Relaxed crystal structures

Li2BeF4 (R-3), relaxed in HSE06:
{"group": "R-3", "cell": {"a": 13.326, "c": 8.903}, "sites": [["Li", "18f", 0.0145, 0.2071, 0.0848], ["Li", "18f", 0.0199, 0.2138, 0.4182], ["Be", "18f", 0.2105, 0.1965, 0.2494], ["F", "18f", 0.1041, 0.2152, 0.2513], ["F", "18f", 0.322, 0.3173, 0.2493], ["F", "18f", 0.2081, 0.1278, 0.3926], ["F", "18f", 0.2039, 0.1296, 0.1039]]}

BeF2 (P3121), relaxed in HSE06:
{"group": "P3_121", "cell": {"a": 4.79, "c": 5.239}, "sites": [["Be", "3a", 0.4752, 0, "1/3"], ["F", "6c", 0.4179, 0.2584, 0.2059]]}

BeF2 (C2/c), relaxed in HSE06:
{"group": "C2/c", "cell": {"a": 6.95, "b": 11.984, "c": 6.926, "beta": 120}, "sites": [["Be", "8f", 0.1422, 0.1075, 0.0731], ["Be", "8f", 0.5055, 0.1589, 0.5382], ["F", "4a", 0, 0, 0], ["F", "4e", 0.5, 0.1222, 0.75], ["F", "8f", 0.2755, 0.1201, 0.9493], ["F", "8f", 0.3074, 0.107, 0.328], ["F", "8f", 0.0098, 0.212, 0.4826]]}

BeF2 (P42/mnm), relaxed in HSE06:
{"group": "P4_2/mnm", "cell": {"a": 4.294, "c": 2.504}, "sites": [["Be", "2a", 0, 0, 0], ["F", "4f", 0.3153, 0.3153, 0]]}

Li2BeF4 (Fd-3m), relaxed in HSE06:
{"group": "Fd-3m", "origin": 2, "cell": {"a": 7.761}, "sites": [["Be", "8a", 0.125, 0.125, 0.125], ["Li", "16d", 0.5, 0.5, 0.5], ["F", "32e", 0.2425, 0.2425, 0.2425]]}

LiBeF3 (Ibam), relaxed in HSE06:
{"group": "Ibam", "cell": {"a": 5.147, "b": 10.515, "c": 9.097}, "sites": [["Li", "4a", 0, 0, 0.25], ["Li", "4b", 0.5, 0, 0.25], ["Be", "8j", 0.2408, 0.1659, 0], ["F", "8j", 0.0209, 0.758, 0], ["F", "16k", 0.2498, 0.4167, 0.3607]]}

Li6BeF8 (Fm-3m), relaxed in HSE06:
{"group": "Fm-3m", "cell": {"a": 7.956}, "sites": [["Be", "4a", 0, 0, 0], ["Li", "24d", 0, 0.25, 0.25], ["F", "8c", 0.25, 0.25, 0.25], ["F", "24e", 0.221, 0, 0]]}
